Relaxed structures: Fd-3m CoCr2O4(100) on Fd-3m MgAl2O4(100)

1 cell of CoCr2O4(100) on 1 of MgAl2O4(100), with [011] along [011]; the film is strained by −2.9% and −2.9% in the plane and +3.5% along its normal. The learned potential PET-MAD placed the film on the substrate, for up to three pairs of terminations. DFT then relaxed up to 6 Å on each side of the interface, with the rest of the substrate held and the rest of the film rigid, and the same atoms of each slab alone.

The strained slab of Fd-3m CoCr2O4(100) alone (9 Co, 18 Cr and 36 O atoms), relaxed in r2SCAN+rVV10:
63
Lattice="5.7005 0 0 0 5.7005 0 0 0 33.6" pbc="T T F"
O 5.075 1.347 7.065
O 3.487 4.34 7.383
Cr 4.871 5.397 7.605
Co 5.615 2.569 8.274
O 1.52 5.698 9.122
Cr 2.842 4.264 9.197
Cr 2.804 1.368 9.387
O 1.466 2.822 9.377
O 4.19 5.689 9.357
O 4.142 2.806 9.511
Co 0.11 5.686 10.417
O 2.783 1.503 11.303
O 2.78 4.177 11.278
Cr 1.369 2.86 11.436
Cr 4.218 2.851 11.457
O 5.658 1.514 11.607
O 5.65 4.179 11.607
Co 2.813 5.666 12.511
O 4.339 2.832 13.454
O 1.286 2.876 13.454
Cr 5.663 1.428 13.579
Cr 5.662 4.279 13.579
O 1.286 0.025 13.705
O 4.338 5.683 13.705
Co 2.812 2.854 14.654
O 5.641 1.327 15.603
O 5.684 4.38 15.603
Cr 1.387 0.004 15.729
Cr 4.238 0.003 15.728
O 2.791 1.327 15.853
O 2.834 4.379 15.854
Co 5.662 2.853 16.803
O 4.136 0.026 17.752
O 1.489 5.682 17.752
Cr 2.812 1.429 17.877
Cr 2.812 4.279 17.877
O 1.488 2.832 18.003
O 4.136 2.876 18.003
Co 5.663 0.004 18.952
O 2.834 1.53 19.901
O 2.79 4.177 19.901
Cr 1.388 2.853 20.026
Cr 4.238 2.854 20.027
O 5.684 1.529 20.152
O 5.642 4.177 20.151
Co 2.73 0.003 21.095
O 1.291 2.854 22.045
O 4.348 2.839 22.061
O 4.323 0.025 22.227
Cr 5.691 1.425 22.169
Cr 5.678 4.284 22.186
O 1.257 0.011 22.345
Co 2.791 2.745 23.264
Cr 4.095 0.024 24.116
O 5.56 4.404 24.184
O 5.571 1.318 24.326
O 2.829 4.322 24.443
O 2.741 1.245 24.489
Cr 1.295 5.698 24.636
Co 5.15 2.89 25.363
Cr 2.707 4.062 26.393
O 1.306 5.099 26.45
O 4.087 3.143 26.858

The interface (18 Al, 9 Co, 18 Cr, 9 Mg and 72 O atoms), relaxed in r2SCAN+rVV10:
126
Lattice="5.7005 0 0 0 5.7005 0 0 0 51.84" pbc="T T F"
O 1.285 3.203 6.799
O 4.088 4.568 7.348
Al 5.66 3.941 7.433
Mg 2.751 3.095 7.97
O 5.614 1.124 9.044
O 2.785 1.272 9.149
Al 4.183 5.614 9.082
O 0.094 4.374 9.174
Al 1.347 0.054 9.408
O 2.715 4.439 9.419
Mg 0.008 2.702 10.213
O 4.086 0.012 11.092
O 1.56 0.078 11.211
Al 2.87 1.448 11.236
O 4.125 2.849 11.336
Al 2.835 4.282 11.257
O 1.573 2.844 11.359
Mg 5.639 5.698 12.259
O 2.85 1.578 13.15
O 2.85 4.122 13.15
Al 1.425 2.85 13.258
Al 4.275 2.85 13.258
O 0 1.578 13.367
O 0 4.122 13.367
Mg 2.85 0 14.266
O 1.272 2.85 15.165
O 4.429 2.85 15.165
Al 0 1.425 15.274
Al 0 4.275 15.274
O 1.272 0 15.382
O 4.429 0 15.382
Mg 2.85 2.85 16.281
O 0 1.272 17.181
O 0 4.429 17.181
Al 1.425 0 17.289
Al 4.275 0 17.289
O 2.85 1.272 17.398
O 2.85 4.429 17.398
Mg 0 2.85 18.297
O 1.578 0 19.196
O 4.122 0 19.196
Al 2.85 1.425 19.305
Al 2.85 4.275 19.305
O 1.578 2.85 19.413
O 4.122 2.85 19.413
Mg 5.699 0.001 20.315
O 2.852 1.578 21.211
O 2.852 4.124 21.211
Al 1.429 2.851 21.318
Al 4.276 2.851 21.323
O 0.004 1.582 21.429
O 0.004 4.12 21.429
Mg 2.846 0.001 22.333
O 1.283 2.852 23.22
O 4.427 2.851 23.236
Al 0.011 1.434 23.335
Al 0.01 4.269 23.335
O 4.455 0.002 23.408
O 1.278 0.001 23.469
Mg 2.844 2.852 24.37
O 0.033 1.315 25.247
O 0.034 4.39 25.247
Al 1.406 0.002 25.388
Cr 4.274 0.002 25.396
O 2.783 1.291 25.511
O 2.783 4.414 25.511
Co 5.666 2.853 26.452
O 1.45 0.002 27.312
O 4.143 0.003 27.374
Cr 2.797 1.421 27.505
Cr 2.798 4.285 27.505
O 4.138 2.853 27.648
O 1.469 2.853 27.662
Co 5.667 0.003 28.572
O 2.807 1.514 29.493
O 2.809 4.192 29.493
Cr 1.385 2.856 29.648
Cr 4.233 2.851 29.642
O 5.662 1.515 29.785
O 5.657 4.191 29.785
Co 2.81 0.003 30.707
O 4.336 2.831 31.644
O 1.283 2.876 31.644
Cr 5.66 1.428 31.769
Cr 5.659 4.278 31.77
O 1.283 0.025 31.896
O 4.335 5.682 31.896
Co 2.809 2.853 32.844
O 5.638 1.326 33.793
O 5.681 4.379 33.794
Cr 1.384 0.003 33.92
Cr 4.235 0.002 33.919
O 2.788 1.326 34.043
O 2.83 4.378 34.044
Co 5.659 2.852 34.994
O 4.133 0.025 35.942
O 1.486 5.681 35.942
Cr 2.809 1.428 36.068
Cr 2.809 4.278 36.067
O 1.485 2.832 36.194
O 4.133 2.875 36.194
Co 5.66 0.003 37.142
O 2.831 1.529 38.092
O 2.787 4.177 38.091
Cr 1.385 2.852 38.217
Cr 4.235 2.853 38.218
O 5.681 1.528 38.343
O 5.639 4.176 38.342
Co 2.881 0.002 39.286
O 1.28 2.84 40.241
O 4.332 2.852 40.242
O 1.307 0.066 40.438
Cr 5.628 1.434 40.368
Cr 5.665 4.294 40.358
O 4.359 0.014 40.535
Co 2.814 2.699 41.447
O 0.087 4.397 42.298
Cr 1.494 0.07 42.351
O 0.01 1.298 42.607
O 2.749 4.326 42.582
O 2.926 1.221 42.753
Cr 4.322 5.588 42.755
Co 0.106 3.01 43.716
Cr 2.881 3.678 44.41
O 4.47 4.437 44.484
O 1.458 2.959 45.021

The strained slab of Fd-3m CoCr2O4(100) alone (9 Co, 18 Cr and 36 O atoms), relaxed in r2SCAN+rVV10:
63
Lattice="5.7005 0 0 0 5.7005 0 0 0 33.6" pbc="T T F"
O 5.636 1.335 7.125
O 4.196 4.153 7.515
Cr 5.384 5.48 7.873
Co 5.545 2.817 8.146
O 1.504 5.641 9.025
Cr 2.969 4.236 9.18
O 1.489 2.84 9.339
O 4.207 0.041 9.388
Cr 2.785 1.365 9.382
O 4.144 2.743 9.556
Co 0.149 0.003 10.444
O 2.778 4.189 11.242
O 2.756 1.498 11.303
Cr 1.362 2.872 11.404
Cr 4.209 2.839 11.469
O 5.66 1.519 11.616
O 5.642 4.18 11.604
Co 2.814 5.662 12.508
O 4.339 2.832 13.452
O 1.286 2.876 13.452
Cr 5.663 1.428 13.577
Cr 5.662 4.279 13.577
O 1.286 0.026 13.704
O 4.338 5.683 13.703
Co 2.812 2.854 14.652
O 5.641 1.327 15.601
O 5.684 4.38 15.602
Cr 1.387 0.004 15.728
Cr 4.238 0.003 15.726
O 2.791 1.327 15.851
O 2.834 4.379 15.852
Co 5.662 2.853 16.801
O 4.137 0.026 17.75
O 1.489 5.682 17.75
Cr 2.812 1.429 17.875
Cr 2.812 4.279 17.875
O 1.488 2.832 18.001
O 4.136 2.876 18.002
Co 5.663 0.004 18.95
O 2.834 1.53 19.9
O 2.79 4.177 19.899
Cr 1.388 2.853 20.024
Cr 4.238 2.854 20.026
O 5.642 4.177 20.149
O 5.684 1.529 20.15
Co 2.884 0.003 21.093
O 1.283 2.841 22.049
O 4.335 2.852 22.05
O 1.31 0.067 22.246
Cr 5.631 1.434 22.176
Cr 5.668 4.295 22.166
O 4.362 0.015 22.343
Co 2.817 2.7 23.255
O 0.09 4.398 24.106
Cr 1.497 0.07 24.159
O 0.013 1.299 24.415
O 2.752 4.327 24.39
O 2.929 1.221 24.561
Cr 4.325 5.589 24.563
Co 0.109 3.011 25.524
Cr 2.884 3.679 26.218
O 4.473 4.438 26.292
O 1.461 2.96 26.828
